Relaxed crystal structures

GdRuGa3 (Pm-3m), relaxed in r2SCAN:
{"group": "Pm-3m", "cell": {"a": 6.416}, "sites": [["Gd", "3c", 0, 0.5, 0.5], ["Ru", "3d", 0.5, 0, 0], ["Ga", "1b", 0.5, 0.5, 0.5], ["Ga", "8g", 0.2076, 0.2076, 0.2076]]}

GdCuGa3 (I4mm), relaxed in r2SCAN:
{"group": "I4mm", "cell": {"a": 4.117, "c": 10.492}, "sites": [["Gd", "2a", 0, 0, 0], ["Cu", "2a", 0, 0, 0.6296], ["Ga", "2a", 0, 0, 0.4065], ["Ga", "4b", 0, 0.5, 0.2511]]}

GdAuAl3 (P4/nmm), relaxed in r2SCAN:
{"group": "P4/nmm", "origin": 2, "cell": {"a": 4.245, "c": 10.932}, "sites": [["Gd", "2c", 0.25, 0.25, 0.2566], ["Au", "2c", 0.25, 0.25, 0.8684], ["Al", "2c", 0.25, 0.25, 0.6455], ["Al", "2a", 0.75, 0.25, 0], ["Al", "2b", 0.75, 0.25, 0.5]]}

GdPtAl3 (I4mm), relaxed in r2SCAN:
{"group": "I4mm", "cell": {"a": 4.229, "c": 10.753}, "sites": [["Gd", "2a", 0, 0, 0], ["Pt", "2a", 0, 0, 0.6367], ["Al", "2a", 0, 0, 0.4124], ["Al", "4b", 0, 0.5, 0.2559]]}

GdPdAl3 (I4mm), relaxed in r2SCAN:
{"group": "I4mm", "cell": {"a": 4.225, "c": 10.755}, "sites": [["Gd", "2a", 0, 0, 0], ["Pd", "2a", 0, 0, 0.6381], ["Al", "2a", 0, 0, 0.4133], ["Al", "4b", 0, 0.5, 0.2578]]}

GdAuAl3 (P4/mmm), relaxed in r2SCAN:
{"group": "P4/mmm", "cell": {"a": 4.183, "c": 22.56}, "sites": [["Gd", "1a", 0, 0, 0], ["Gd", "1b", 0, 0, 0.5], ["Gd", "2h", 0.5, 0.5, 0.2444], ["Au", "2h", 0.5, 0.5, 0.0603], ["Au", "2g", 0, 0, 0.3073], ["Al", "4i", 0, 0.5, 0.125], ["Al", "2g", 0, 0, 0.1979], ["Al", "4i", 0, 0.5, 0.3725], ["Al", "2h", 0.5, 0.5, 0.4446]]}

GdPd3B (Pm-3m), relaxed in r2SCAN:
{"group": "Pm-3m", "cell": {"a": 4.31}, "sites": [["Gd", "1a", 0, 0, 0], ["B", "1b", 0.5, 0.5, 0.5], ["Pd", "3c", 0, 0.5, 0.5]]}
